Relaxed structures from a DFT study of S substituting for Ni at the coincidence interface of Pnma NiSi(010) with two sheets of graphene

They can include metastable forms and reference structures, such as a clean host or a free molecule. Learned potentials proposed many of the starting structures, and made any amorphous part.

A periodic cell (Ni47SSi48), relaxed in r2SCAN+rVV10:
96
Lattice="10.1996 0 0 0 10.0119 0 0 0 11.1134" pbc="T T T"
Si 4.081 2.494 0.123
Si 9.193 2.536 0.084
Si 4.099 5.836 0.121
Si 9.16 5.836 0.112
Si 9.193 9.135 0.084
Si 4.081 9.178 0.123
Si 0.815 4.223 0.991
Si 0.816 7.449 0.991
Si 0.767 0.831 1.095
Si 5.916 0.83 1.051
Si 5.893 4.157 1.065
Si 5.893 7.515 1.064
Ni 2.391 2.499 1.614
Ni 7.515 2.514 1.622
Ni 2.421 5.836 1.623
Ni 7.487 5.837 1.636
Ni 2.391 9.175 1.613
Ni 7.515 9.159 1.621
Ni 10.063 2.612 2.234
Ni 10.064 9.059 2.234
Ni 4.943 2.475 2.318
Ni 4.942 5.836 2.317
Ni 10.052 5.836 2.313
Ni 4.943 9.198 2.317
Si 8.594 0.83 2.746
Si 3.302 0.832 2.923
Si 3.36 4.162 2.89
Si 8.455 4.175 2.899
Si 3.359 7.513 2.89
Si 8.454 7.498 2.901
Si 6.636 2.488 3.802
Si 1.561 2.563 3.785
Si 1.529 5.836 3.816
Si 6.619 5.836 3.817
Si 1.562 9.11 3.786
Si 6.637 9.182 3.802
Ni 5.027 0.83 4.406
Ni 5.04 4.153 4.403
Ni 10.139 4.158 4.411
Ni 5.039 7.52 4.403
Ni 10.14 7.515 4.411
S 9.73 0.829 4.841
Ni 2.463 0.831 5.096
Ni 7.516 0.829 5.093
Ni 2.504 4.204 5.097
Ni 7.557 4.169 5.087
Ni 2.505 7.468 5.097
Ni 7.556 7.5 5.087
Si 4.082 2.496 5.674
Si 4.112 5.836 5.664
Si 9.175 5.836 5.668
Si 4.082 9.176 5.675
Si 9.138 2.701 5.828
Si 9.137 8.97 5.828
Si 5.869 0.83 6.618
Si 0.828 4.194 6.609
Si 5.877 4.161 6.606
Si 0.829 7.479 6.608
Si 5.877 7.513 6.606
Si 0.943 0.83 6.894
Ni 2.412 2.542 7.19
Ni 7.456 2.508 7.237
Ni 2.424 5.836 7.18
Ni 7.484 5.836 7.181
Ni 2.412 9.131 7.19
Ni 7.456 9.164 7.237
Ni 4.944 2.492 7.886
Ni 10.046 2.545 7.916
Ni 4.952 5.837 7.867
Ni 10.044 5.837 7.862
Ni 10.046 9.124 7.916
Ni 4.944 9.18 7.887
Si 3.345 0.831 8.464
Si 8.447 0.83 8.468
Si 3.37 4.178 8.464
Si 8.419 4.196 8.483
Si 3.37 7.495 8.463
Si 8.418 7.477 8.484
Si 1.541 2.513 9.41
Si 6.619 2.494 9.418
Si 1.547 5.836 9.362
Si 6.614 5.835 9.391
Si 1.54 9.16 9.41
Si 6.62 9.178 9.418
Ni 10.135 4.202 9.934
Ni 10.136 7.471 9.934
Ni 5.028 0.831 9.976
Ni 10.134 0.831 9.973
Ni 5.036 4.165 9.977
Ni 5.036 7.508 9.976
Ni 2.507 4.182 10.641
Ni 2.507 7.491 10.641
Ni 2.463 0.83 10.667
Ni 7.603 0.83 10.671
Ni 7.568 4.173 10.661
Ni 7.567 7.497 10.66

A periodic cell (C84Ni64SSi65), relaxed in r2SCAN+rVV10 with the first 58 atoms held:
214
Lattice="5.0979 5.5565 0 -10.1958 11.1131 0 0.3987 -1.5391 21.9629" pbc="T T T"
C 0.135 -0.316 16.065
C -0.919 0.656 16.063
C 1.834 1.535 16.065
C -0.594 2.065 16.065
C 0.781 2.507 16.068
C -3.021 2.595 16.069
C -1.647 3.036 16.068
C 3.533 3.387 16.069
C 1.106 3.917 16.067
C -1.322 4.446 16.077
C 2.48 4.359 16.07
C 0.053 4.889 16.073
C -3.749 4.976 16.093
C -2.375 5.417 16.093
C 2.805 5.77 16.07
C -4.802 5.947 16.101
C 0.378 6.3 16.075
C 1.752 6.742 16.068
C -2.049 6.828 16.102
C -0.675 7.27 16.094
C -4.477 7.357 16.11
C -3.103 7.799 16.105
C -6.905 7.886 16.104
C -5.531 8.328 16.111
C -0.35 8.68 16.095
C -7.959 8.858 16.09
C 1.024 9.122 16.084
C -2.778 9.209 16.11
C -5.206 9.739 16.106
C -1.403 9.651 16.106
C -3.831 10.181 16.111
C -7.634 10.268 16.077
C -6.26 10.71 16.086
C -1.078 11.061 16.106
C -8.687 11.239 16.065
C -3.506 11.59 16.111
C -2.132 12.033 16.112
C -5.935 12.12 16.08
C -4.56 12.562 16.097
C -6.988 13.09 16.068
C -4.235 13.972 16.084
C -5.289 14.943 16.072
Si -0.189 -0.457 19.531
Si -2.741 3.088 19.543
Si 2.358 3.109 19.535
Si -5.304 5.098 19.546
Si -0.199 5.089 19.543
Si -2.754 8.647 19.548
Si -7.851 8.66 19.534
Si -5.306 10.656 19.54
Ni 0.627 1.664 19.604
Ni -1.927 6.532 19.612
Ni 3.173 6.527 19.611
Ni -4.482 7.213 19.619
Ni 0.625 7.204 19.621
Ni -7.029 12.102 19.615
Ni -1.935 12.096 19.614
Ni -4.481 12.772 19.607
Si -0.614 1.017 0.84
Si -3.17 4.689 0.829
Si 1.925 4.714 0.841
Si -5.725 6.567 0.823
Si -0.618 6.554 0.838
Ni -4.856 8.757 0.85
Si -8.274 10.277 0.838
Si -3.174 10.252 0.823
Si -5.728 12.139 0.825
Ni -2.303 2.508 0.863
Ni 0.247 3.208 0.873
Ni -7.405 8.077 0.864
Ni -2.305 8.06 0.853
Ni 0.247 8.747 0.856
Ni -7.406 13.638 0.873
Ni -4.853 14.328 0.861
Si 1.193 1.943 2.525
Si -1.355 3.783 2.515
Ni -4.772 5.283 2.489
Ni 0.33 5.29 2.525
Ni -2.225 5.963 2.492
Ni 2.886 5.984 2.511
Si -3.916 7.462 2.482
Si 1.194 7.473 2.505
Si -1.359 9.338 2.491
Si -6.451 9.371 2.488
Ni -9.862 10.871 2.514
Ni -4.766 10.863 2.484
Ni -2.222 11.528 2.488
Ni -7.315 11.553 2.508
Si -3.904 13.043 2.492
Si -6.453 14.925 2.507
Si -5.729 6.555 4.141
Ni -7.4 8.088 4.118
Ni -2.333 8.051 4.128
Ni -4.865 8.745 4.136
Ni 0.231 8.743 4.146
Si -3.187 10.235 4.125
Si -5.702 12.153 4.145
Ni -4.846 14.339 4.139
Si -0.623 1.018 4.185
Ni -2.311 2.511 4.169
Ni 0.241 3.207 4.186
Si -3.179 4.691 4.155
Si 1.937 4.722 4.184
Si -0.648 6.565 4.155
Si -8.264 10.288 4.171
Ni -7.394 13.658 4.17
Ni -2.25 11.514 5.743
Si 3.781 3.807 5.842
Ni -4.791 5.254 5.793
Ni 0.299 5.285 5.776
Ni -2.254 5.948 5.818
Si -3.94 7.451 5.813
Si 1.197 7.498 5.83
Si -1.382 9.299 5.804
Si -6.421 9.393 5.775
Ni -9.858 10.883 5.836
Ni -4.754 10.881 5.806
Ni -7.279 11.587 5.789
Si -3.889 13.073 5.798
Si 1.207 1.948 5.852
Si -1.403 3.776 5.869
Ni 2.873 6.004 5.861
Si -5.88 6.498 7.378
Si -0.625 6.552 7.447
Ni -2.369 8.017 7.434
Ni -7.408 8.168 7.361
Ni 0.21 8.752 7.436
Si -3.155 10.163 7.396
Si -0.642 1.056 7.53
Ni 2.848 2.532 7.49
Ni 0.22 3.201 7.484
Si 1.859 4.712 7.451
Ni -4.875 8.67 7.509
Si -8.21 10.319 7.452
Si -5.633 12.155 7.528
Ni -4.803 14.331 7.455
Ni -2.349 2.58 7.596
Si -3.261 4.802 7.614
Ni 0.397 -0.244 9.004
Ni -5.146 5.16 8.997
Ni 0.358 5.293 9.03
Ni 2.857 5.963 9.002
Ni -4.555 10.839 9
Ni -7.228 11.551 9.004
Si 1.215 1.885 9.099
Si 3.603 3.87 9.113
Si -1.405 3.961 9.131
Ni -2.126 6.175 9.12
Si -4.087 7.21 9.13
Si -3.609 12.892 9.08
Si 1.096 7.419 9.188
Si -6.382 9.481 9.18
Si -1.113 8.491 9.392
Ni -6.387 7.266 9.472
Si -2.287 10.727 9.647
S -4.726 14.511 10.133
C -1.909 1.6 12.733
C -0.534 2.042 12.745
C -0.21 3.452 12.733
C 1.165 3.894 12.746
C -2.638 3.981 12.726
C -1.263 4.423 12.727
C -3.691 4.953 12.742
C 1.489 5.304 12.735
C 2.864 5.746 12.75
C -0.939 5.833 12.732
C 0.436 6.275 12.729
C -1.992 6.804 12.747
C 0.76 7.685 12.734
C 2.136 8.128 12.726
C 0.195 -0.338 12.84
C 0.518 1.07 12.791
C 1.893 1.513 12.805
C 2.218 2.923 12.787
C 3.592 3.365 12.836
C 3.917 4.775 12.809
C -3.367 6.362 12.755
C -5.793 6.892 12.8
C -4.419 7.334 12.78
C -6.846 7.864 12.833
C -1.668 8.214 12.765
C -4.095 8.744 12.792
C -0.292 8.657 12.755
C -2.721 9.185 12.792
C -6.522 9.274 12.835
C -5.147 9.716 12.814
C 0.032 10.067 12.76
C -2.396 10.596 12.809
C -1.02 11.039 12.796
C -4.823 11.126 12.836
C -3.45 11.569 12.845
C -7.251 11.656 12.829
C -5.876 12.099 12.849
C -8.948 9.805 12.891
C -7.575 10.246 12.851
C -3.124 12.978 12.869
C -5.552 13.506 12.887
C -4.175 13.949 12.912
Si 1.609 0.404 21.145
Si -0.928 2.234 21.14
Ni -4.371 3.76 21.146
Ni 0.729 3.76 21.149
Si -3.485 5.938 21.133
Si 1.616 5.936 21.14
Si -6.044 7.808 21.139
Si -0.937 7.799 21.138
Ni -9.47 9.331 21.15
Ni -4.38 9.327 21.148
Ni -6.926 9.99 21.148
Ni -1.828 9.984 21.149
Si -3.49 11.511 21.139
Si -6.034 13.362 21.144
Ni -1.821 4.418 21.155
Ni 3.284 4.428 21.154

A periodic cell (C84Ni64SSi65), relaxed in r2SCAN+rVV10 with the first 58 atoms held:
214
Lattice="5.0979 5.5565 0 -10.1958 11.1131 0 0.3987 -1.5391 21.9629" pbc="T T T"
C 0.135 -0.316 16.065
C -0.919 0.656 16.063
C 1.834 1.535 16.065
C -0.594 2.065 16.065
C 0.781 2.507 16.068
C -3.021 2.595 16.069
C -1.647 3.036 16.068
C 3.533 3.387 16.069
C 1.106 3.917 16.067
C -1.322 4.446 16.077
C 2.48 4.359 16.07
C 0.053 4.889 16.073
C -3.749 4.976 16.093
C -2.375 5.417 16.093
C 2.805 5.77 16.07
C -4.802 5.947 16.101
C 0.378 6.3 16.075
C 1.752 6.742 16.068
C -2.049 6.828 16.102
C -0.675 7.27 16.094
C -4.477 7.357 16.11
C -3.103 7.799 16.105
C -6.905 7.886 16.104
C -5.531 8.328 16.111
C -0.35 8.68 16.095
C -7.959 8.858 16.09
C 1.024 9.122 16.084
C -2.778 9.209 16.11
C -5.206 9.739 16.106
C -1.403 9.651 16.106
C -3.831 10.181 16.111
C -7.634 10.268 16.077
C -6.26 10.71 16.086
C -1.078 11.061 16.106
C -8.687 11.239 16.065
C -3.506 11.59 16.111
C -2.132 12.033 16.112
C -5.935 12.12 16.08
C -4.56 12.562 16.097
C -6.988 13.09 16.068
C -4.235 13.972 16.084
C -5.289 14.943 16.072
Si -0.189 -0.457 19.531
Si -2.741 3.088 19.543
Si 2.358 3.109 19.535
Si -5.304 5.098 19.546
Si -0.199 5.089 19.543
Si -2.754 8.647 19.548
Si -7.851 8.66 19.534
Si -5.306 10.656 19.54
Ni 0.627 1.664 19.604
Ni -1.927 6.532 19.612
Ni 3.173 6.527 19.611
Ni -4.482 7.213 19.619
Ni 0.625 7.204 19.621
Ni -7.029 12.102 19.615
Ni -1.935 12.096 19.614
Ni -4.481 12.772 19.607
Si -0.617 1.009 0.85
Si -3.166 4.694 0.838
Si 1.928 4.708 0.847
Si -5.715 6.564 0.829
Si -0.617 6.557 0.84
Si -8.277 10.27 0.836
Si -3.178 10.253 0.83
Si -5.723 12.132 0.834
Ni -2.301 2.506 0.879
Ni 0.247 3.204 0.875
Ni -7.402 8.075 0.868
Ni -2.301 8.061 0.862
Ni 0.252 8.749 0.866
Ni -4.854 8.755 0.864
Ni -7.406 13.634 0.869
Ni -4.856 14.322 0.87
Si 1.196 1.939 2.527
Si -1.351 3.788 2.522
Ni -4.76 5.286 2.504
Ni 0.332 5.292 2.523
Ni -2.212 5.966 2.507
Ni 2.879 5.972 2.529
Si -3.904 7.465 2.497
Si 1.193 7.471 2.519
Si -1.344 9.34 2.496
Si -6.457 9.371 2.497
Ni -9.864 10.861 2.524
Ni -4.767 10.863 2.513
Ni -2.216 11.531 2.482
Ni -7.317 11.552 2.498
Si -3.906 13.043 2.504
Si -6.457 14.904 2.53
Si -5.72 6.567 4.143
Ni -7.407 8.086 4.127
Ni -2.31 8.055 4.139
Ni -4.857 8.748 4.142
Si -3.153 10.232 4.118
Si -0.625 1.015 4.183
Ni -2.309 2.518 4.172
Ni 0.235 3.194 4.195
Si -3.167 4.702 4.18
Si 1.911 4.704 4.195
Si -0.63 6.551 4.189
Ni 0.247 8.747 4.167
Si -8.252 10.293 4.179
Si -5.726 12.158 4.156
Ni -7.41 13.638 4.205
Ni -4.84 14.332 4.163
Ni -4.739 10.849 5.722
Ni -2.229 11.546 5.742
Ni -4.781 5.288 5.814
Ni 0.312 5.288 5.846
Ni 2.852 5.97 5.849
Si -3.928 7.466 5.814
Si -1.361 9.317 5.811
Si -6.451 9.376 5.795
Ni -9.858 10.858 5.82
Si 1.194 1.963 5.917
Si -1.381 3.771 5.892
Si 3.806 3.782 5.855
Ni -2.247 5.957 5.857
Si 1.222 7.515 5.863
Ni -7.306 11.551 5.87
Si -3.862 13.114 5.867
Si -3.141 10.213 7.347
Si -0.673 1.028 7.397
Ni 2.881 2.502 7.396
Si -5.892 6.573 7.406
Si -0.631 6.627 7.439
Si -5.605 12.078 7.393
Si 1.92 4.573 7.497
Ni -2.382 8.068 7.459
Ni -7.41 8.267 7.518
Ni -4.881 8.731 7.452
Ni 0.221 8.795 7.453
Ni -2.357 2.607 7.622
Ni 0.148 3.162 7.574
Si -3.254 4.827 7.647
Si -8.28 10.382 7.565
Ni -4.789 14.316 7.646
Ni 0.396 5.336 8.924
Ni -5.156 5.214 8.998
Ni 2.845 5.974 9.039
Ni -4.486 10.797 8.985
Ni 0.234 -0.103 9.13
Ni -2.129 6.257 9.14
Si -4.123 7.275 9.141
Si 3.667 3.846 9.152
Si -1.403 4.105 9.218
Si 1.077 7.437 9.228
Si -6.275 9.492 9.297
Si -3.646 12.877 9.255
Si -1.091 8.534 9.423
Ni -5.963 12.783 9.466
Si -0.684 1.976 9.638
Ni -6.421 7.279 9.594
Si -2.273 10.742 9.651
S -7.774 11.207 9.666
C 1.485 5.296 12.747
C 0.191 -0.348 12.763
C 0.516 1.062 12.773
C 1.89 1.505 12.774
C -1.914 1.591 12.765
C -0.538 2.034 12.773
C 2.213 2.915 12.756
C -0.213 3.445 12.769
C 3.588 3.358 12.755
C 1.161 3.887 12.753
C -2.641 3.973 12.757
C -1.266 4.416 12.762
C 3.913 4.767 12.754
C -3.693 4.944 12.761
C 2.86 5.739 12.753
C -0.942 5.825 12.759
C 0.433 6.267 12.755
C -3.369 6.353 12.769
C -1.995 6.795 12.767
C -5.796 6.883 12.784
C -4.421 7.325 12.78
C 0.757 7.677 12.76
C -6.849 7.854 12.785
C 2.132 8.119 12.76
C -1.671 8.205 12.779
C -0.295 8.648 12.773
C -4.097 8.735 12.785
C -2.723 9.176 12.791
C -6.525 9.265 12.79
C -5.149 9.707 12.789
C -8.952 9.794 12.773
C 0.03 10.058 12.772
C -7.578 10.236 12.792
C -2.399 10.587 12.792
C -1.022 11.029 12.789
C -4.825 11.117 12.789
C -7.254 11.646 12.787
C -3.453 11.56 12.798
C -5.879 12.088 12.777
C -3.128 12.968 12.788
C -5.554 13.499 12.762
C -4.179 13.941 12.772
Si 1.608 0.402 21.145
Si -0.93 2.232 21.145
Ni -4.37 3.761 21.145
Si -3.484 5.943 21.14
Si 1.618 5.939 21.146
Si -6.041 7.805 21.143
Si -0.934 7.796 21.142
Ni -4.378 9.327 21.15
Ni -6.925 9.988 21.149
Si -3.491 11.511 21.143
Si -6.034 13.36 21.145
Ni 0.729 3.761 21.152
Ni -1.82 4.419 21.158
Ni 3.285 4.426 21.162
Ni -9.472 9.329 21.152
Ni -1.828 9.983 21.156

A periodic cell (C84Ni65Si65), relaxed in r2SCAN+rVV10 with the first 58 atoms held:
214
Lattice="5.0979 5.5565 0 -10.1958 11.1131 0 0.3987 -1.5391 21.9629" pbc="T T T"
C 0.135 -0.316 16.065
C -0.919 0.656 16.063
C 1.834 1.535 16.065
C -0.594 2.065 16.065
C 0.781 2.507 16.068
C -3.021 2.595 16.069
C -1.647 3.036 16.068
C 3.533 3.387 16.069
C 1.106 3.917 16.067
C -1.322 4.446 16.077
C 2.48 4.359 16.07
C 0.053 4.889 16.073
C -3.749 4.976 16.093
C -2.375 5.417 16.093
C 2.805 5.77 16.07
C -4.802 5.947 16.101
C 0.378 6.3 16.075
C 1.752 6.742 16.068
C -2.049 6.828 16.102
C -0.675 7.27 16.094
C -4.477 7.357 16.11
C -3.103 7.799 16.105
C -6.905 7.886 16.104
C -5.531 8.328 16.111
C -0.35 8.68 16.095
C -7.959 8.858 16.09
C 1.024 9.122 16.084
C -2.778 9.209 16.11
C -5.206 9.739 16.106
C -1.403 9.651 16.106
C -3.831 10.181 16.111
C -7.634 10.268 16.077
C -6.26 10.71 16.086
C -1.078 11.061 16.106
C -8.687 11.239 16.065
C -3.506 11.59 16.111
C -2.132 12.033 16.112
C -5.935 12.12 16.08
C -4.56 12.562 16.097
C -6.988 13.09 16.068
C -4.235 13.972 16.084
C -5.289 14.943 16.072
Si -0.189 -0.457 19.531
Si -2.741 3.088 19.543
Si 2.358 3.109 19.535
Si -5.304 5.098 19.546
Si -0.199 5.089 19.543
Si -2.754 8.647 19.548
Si -7.851 8.66 19.534
Si -5.306 10.656 19.54
Ni 0.627 1.664 19.604
Ni -1.927 6.532 19.612
Ni 3.173 6.527 19.611
Ni -4.482 7.213 19.619
Ni 0.625 7.204 19.621
Ni -7.029 12.102 19.615
Ni -1.935 12.096 19.614
Ni -4.481 12.772 19.607
Si -3.174 4.699 0.843
Si 1.928 4.71 0.85
Si -5.724 6.56 0.838
Si -0.62 6.559 0.845
Si -8.271 10.271 0.845
Si -3.176 10.255 0.837
Si -5.725 12.129 0.837
Si -0.617 1.012 0.851
Ni -2.301 2.51 0.882
Ni 0.248 3.205 0.878
Ni -7.405 8.072 0.876
Ni -2.306 8.064 0.869
Ni -4.857 8.754 0.867
Ni 0.246 8.752 0.872
Ni -7.403 13.632 0.872
Ni -4.852 14.32 0.876
Si 1.201 1.933 2.525
Si -1.35 3.795 2.522
Ni -4.77 5.289 2.517
Ni 0.333 5.296 2.528
Ni -2.221 5.973 2.512
Ni 2.883 5.975 2.53
Si -3.912 7.469 2.507
Si 1.191 7.475 2.521
Si -1.359 9.341 2.514
Si -6.457 9.359 2.513
Ni -9.862 10.858 2.522
Ni -4.77 10.857 2.508
Ni -7.311 11.543 2.518
Ni -2.224 11.528 2.51
Si -3.909 13.037 2.514
Si -6.453 14.906 2.524
Si -0.615 1.019 4.18
Ni -2.305 2.519 4.166
Ni 0.242 3.197 4.187
Si -3.167 4.703 4.181
Si 1.931 4.693 4.187
Si -5.731 6.565 4.167
Si -0.636 6.565 4.181
Ni -7.413 8.084 4.157
Ni -2.325 8.06 4.159
Ni -4.866 8.751 4.161
Ni 0.242 8.754 4.171
Si -3.194 10.246 4.159
Si -8.257 10.281 4.186
Si -5.712 12.13 4.187
Ni -7.4 13.634 4.189
Ni -4.849 14.318 4.165
Ni -4.781 5.279 5.817
Ni 0.325 5.292 5.815
Ni -2.242 5.966 5.85
Ni 2.862 5.977 5.832
Si -1.377 9.325 5.823
Si -6.434 9.387 5.812
Ni -9.86 10.844 5.802
Ni -2.259 11.526 5.775
Si 1.218 1.961 5.9
Si -1.372 3.785 5.876
Si 3.787 3.752 5.886
Si -3.941 7.48 5.852
Si 1.229 7.515 5.851
Ni -4.766 10.877 5.866
Ni -7.302 11.565 5.854
Si -3.916 13.086 5.883
Si -0.643 1.026 7.373
Si -5.877 6.512 7.404
Si -0.6 6.607 7.433
Ni -7.408 8.175 7.403
Ni 0.233 8.789 7.445
Si -3.15 10.196 7.448
Ni 2.822 2.525 7.519
Ni 0.186 3.181 7.535
Si 1.923 4.64 7.49
Ni -2.357 8.044 7.468
Ni -2.325 2.611 7.602
Si -3.21 4.801 7.624
Ni -4.88 8.707 7.577
Si -8.287 10.333 7.556
Si -5.716 12.108 7.573
Ni -4.811 14.35 7.568
Ni -5.051 5.212 9.01
Ni 0.425 5.344 8.96
Ni 2.882 6.066 9.037
Ni 0.277 -0.152 9.051
Ni -2.067 6.183 9.131
Si -3.994 7.257 9.144
Ni -4.537 10.879 9.092
Ni -7.35 11.536 9.131
Si 3.638 3.946 9.165
Si -1.341 4.022 9.221
Si 1.08 7.465 9.217
Si -6.445 9.55 9.193
Si -3.465 13.002 9.308
Si -1.097 8.564 9.41
Ni -6.267 7.342 9.496
Si -0.361 1.942 9.591
Si -2.197 10.815 9.617
Ni -5.619 13.15 9.6
C 0.196 -0.318 12.716
C 0.521 1.091 12.731
C 1.895 1.534 12.713
C -1.908 1.621 12.744
C -0.532 2.063 12.748
C -2.96 2.592 12.748
C 2.219 2.944 12.713
C 3.593 3.388 12.705
C 1.166 3.916 12.728
C 3.918 4.797 12.716
C 1.491 5.326 12.729
C 2.866 5.768 12.726
C 0.438 6.297 12.746
C -6.518 9.295 12.743
C -8.946 9.823 12.716
C -7.571 10.266 12.72
C -4.819 11.146 12.74
C -7.248 11.675 12.704
C -5.872 12.117 12.706
C -5.548 13.529 12.699
C -4.172 13.971 12.723
C -0.207 3.474 12.75
C -2.635 4.002 12.75
C -1.26 4.445 12.753
C -3.687 4.974 12.758
C -0.936 5.854 12.753
C -3.363 6.383 12.766
C -1.988 6.825 12.764
C -5.789 6.913 12.773
C -4.415 7.355 12.772
C 0.763 7.706 12.754
C -6.842 7.885 12.76
C -1.665 8.235 12.775
C -0.289 8.678 12.769
C -4.091 8.765 12.768
C -2.717 9.206 12.781
C -5.143 9.737 12.75
C 0.036 10.088 12.768
C -2.392 10.617 12.779
C -1.016 11.06 12.782
C -3.446 11.59 12.766
C -3.12 12.999 12.754
Si 1.609 0.402 21.147
Si -0.93 2.232 21.147
Si -3.486 5.943 21.142
Si -6.042 7.802 21.146
Si -0.937 7.795 21.146
Ni -6.925 9.986 21.149
Si -3.49 11.511 21.146
Si -6.032 13.359 21.148
Ni -4.373 3.761 21.15
Ni 0.729 3.762 21.155
Ni -1.822 4.419 21.16
Ni 3.283 4.427 21.162
Si 1.617 5.943 21.151
Ni -9.47 9.33 21.156
Ni -4.379 9.326 21.152
Ni -1.828 9.982 21.155

A periodic cell (C84Ni64SSi65), relaxed in r2SCAN+rVV10 with the first 58 atoms held:
214
Lattice="5.0979 5.5565 0 -10.1958 11.1131 0 0.3987 -1.5391 21.9629" pbc="T T T"
C 0.135 -0.316 16.065
C -0.919 0.656 16.063
C 1.834 1.535 16.065
C -0.594 2.065 16.065
C 0.781 2.507 16.068
C -3.021 2.595 16.069
C -1.647 3.036 16.068
C 3.533 3.387 16.069
C 1.106 3.917 16.067
C -1.322 4.446 16.077
C 2.48 4.359 16.07
C 0.053 4.889 16.073
C -3.749 4.976 16.093
C -2.375 5.417 16.093
C 2.805 5.77 16.07
C -4.802 5.947 16.101
C 0.378 6.3 16.075
C 1.752 6.742 16.068
C -2.049 6.828 16.102
C -0.675 7.27 16.094
C -4.477 7.357 16.11
C -3.103 7.799 16.105
C -6.905 7.886 16.104
C -5.531 8.328 16.111
C -0.35 8.68 16.095
C -7.959 8.858 16.09
C 1.024 9.122 16.084
C -2.778 9.209 16.11
C -5.206 9.739 16.106
C -1.403 9.651 16.106
C -3.831 10.181 16.111
C -7.634 10.268 16.077
C -6.26 10.71 16.086
C -1.078 11.061 16.106
C -8.687 11.239 16.065
C -3.506 11.59 16.111
C -2.132 12.033 16.112
C -5.935 12.12 16.08
C -4.56 12.562 16.097
C -6.988 13.09 16.068
C -4.235 13.972 16.084
C -5.289 14.943 16.072
Si -0.189 -0.457 19.531
Si -2.741 3.088 19.543
Si 2.358 3.109 19.535
Si -5.304 5.098 19.546
Si -0.199 5.089 19.543
Si -2.754 8.647 19.548
Si -7.851 8.66 19.534
Si -5.306 10.656 19.54
Ni 0.627 1.664 19.604
Ni -1.927 6.532 19.612
Ni 3.173 6.527 19.611
Ni -4.482 7.213 19.619
Ni 0.625 7.204 19.621
Ni -7.029 12.102 19.615
Ni -1.935 12.096 19.614
Ni -4.481 12.772 19.607
Si -0.614 1.013 0.845
Si -3.166 4.696 0.839
Si 1.93 4.71 0.841
Si -5.721 6.563 0.833
Si -0.618 6.557 0.842
Si -8.271 10.269 0.839
Si -3.168 10.254 0.832
Si -5.724 12.132 0.826
Ni -2.3 2.51 0.874
Ni 0.25 3.204 0.875
Ni -7.402 8.071 0.866
Ni -2.301 8.062 0.862
Ni 0.251 8.749 0.865
Ni -4.851 8.754 0.859
Ni -7.403 13.633 0.868
Ni -4.851 14.321 0.868
Si 1.201 1.932 2.522
Si -1.348 3.79 2.519
Ni -4.764 5.286 2.504
Ni 0.337 5.291 2.521
Ni -2.216 5.967 2.512
Ni 2.888 5.977 2.515
Si -3.905 7.464 2.495
Si 1.197 7.474 2.514
Si -1.35 9.337 2.505
Si -6.455 9.358 2.498
Ni -9.86 10.861 2.519
Ni -4.766 10.853 2.485
Ni -7.31 11.541 2.507
Ni -2.215 11.527 2.506
Si -3.903 13.032 2.499
Si -6.454 14.912 2.51
Ni -7.404 8.08 4.139
Ni -4.86 8.747 4.138
Si -3.189 10.241 4.137
Ni -4.853 14.319 4.14
Si -0.621 1.019 4.178
Ni -2.3 2.515 4.167
Ni 0.253 3.197 4.183
Si -3.176 4.7 4.179
Si 1.947 4.704 4.184
Si -5.713 6.562 4.163
Si -0.628 6.557 4.173
Ni -2.317 8.059 4.154
Ni 0.242 8.749 4.164
Si -8.261 10.275 4.172
Si -5.704 12.125 4.162
Ni -7.393 13.637 4.174
Ni -2.242 11.531 5.739
Ni -4.783 5.293 5.84
Ni 0.339 5.269 5.804
Ni -2.232 5.964 5.829
Si -3.923 7.477 5.827
Si 1.221 7.474 5.818
Si -1.373 9.337 5.819
Si -6.435 9.364 5.801
Ni -9.874 10.865 5.806
Ni -4.759 10.852 5.831
Ni -7.285 11.565 5.823
Si -3.92 13.056 5.828
Si 1.223 1.942 5.867
Si -1.357 3.769 5.864
Si 3.779 3.766 5.865
Ni 2.886 5.975 5.852
Si -0.596 6.56 7.445
Ni -7.437 8.126 7.394
Ni 0.236 8.738 7.408
Si -3.159 10.206 7.415
Si -8.272 10.281 7.42
Si -0.632 1.016 7.52
Ni 2.843 2.517 7.548
Ni 0.26 3.17 7.522
Si -3.188 4.719 7.543
Si 1.922 4.689 7.515
Si -5.907 6.525 7.472
Ni -2.328 8.039 7.459
Ni -4.893 8.699 7.473
Si -5.64 12.1 7.533
Ni -4.828 14.324 7.486
Ni -2.325 2.551 7.552
Ni 0.413 -0.242 9.031
Ni -4.95 5.211 8.95
Ni 0.364 5.286 9.018
Ni 2.854 6.043 9.026
Si -3.971 7.22 8.982
Ni -7.27 11.463 9.036
Si 1.225 1.848 9.136
Si -1.367 3.889 9.129
Ni -2.103 6.065 9.063
Ni -4.563 10.909 9.144
Si 3.708 4.007 9.152
Si 1.063 7.435 9.199
Si -1.08 8.655 9.362
Si -7.007 9.279 9.397
Si -2.101 10.996 9.41
Si -3.425 13.037 9.408
Ni -5.625 13.167 9.556
S -4.909 8.925 10.031
C 0.112 -0.322 12.706
C 0.436 1.088 12.699
C 1.811 1.53 12.713
C -1.992 1.618 12.688
C -0.617 2.06 12.688
C 2.134 2.94 12.695
C 3.509 3.384 12.702
C -0.293 3.47 12.694
C 1.082 3.912 12.688
C -2.721 3.999 12.728
C -1.346 4.442 12.716
C 3.834 4.793 12.694
C 1.406 5.322 12.689
C 2.781 5.764 12.684
C -1.021 5.851 12.733
C 0.354 6.293 12.716
C 0.678 7.703 12.734
C 2.053 8.146 12.712
C -9.031 9.819 12.747
C -5.632 13.524 12.731
C -3.773 4.971 12.768
C -3.448 6.38 12.8
C -2.073 6.822 12.777
C -5.875 6.91 12.846
C -6.927 7.881 12.844
C -1.749 8.232 12.803
C -0.374 8.675 12.776
C -6.603 9.292 12.848
C -0.049 10.085 12.791
C -7.656 10.263 12.782
C -2.477 10.614 12.843
C -4.905 11.142 12.837
C -1.101 11.057 12.825
C -3.53 11.586 12.839
C -7.333 11.672 12.753
C -5.957 12.113 12.768
C -3.205 12.995 12.816
C -4.257 13.967 12.769
C -4.499 7.352 12.859
C -4.175 8.762 12.896
C -2.802 9.203 12.855
C -5.229 9.735 12.89
Si 1.609 0.401 21.145
Si -0.929 2.232 21.145
Si -3.484 5.94 21.137
Si 1.618 5.94 21.145
Si -6.041 7.804 21.142
Si -0.935 7.797 21.142
Ni -4.377 9.325 21.149
Ni -6.925 9.987 21.148
Si -3.488 11.509 21.142
Si -6.031 13.36 21.145
Ni -4.37 3.76 21.152
Ni 0.729 3.761 21.154
Ni -1.819 4.418 21.154
Ni 3.285 4.428 21.154
Ni -9.469 9.329 21.153
Ni -1.825 9.981 21.152
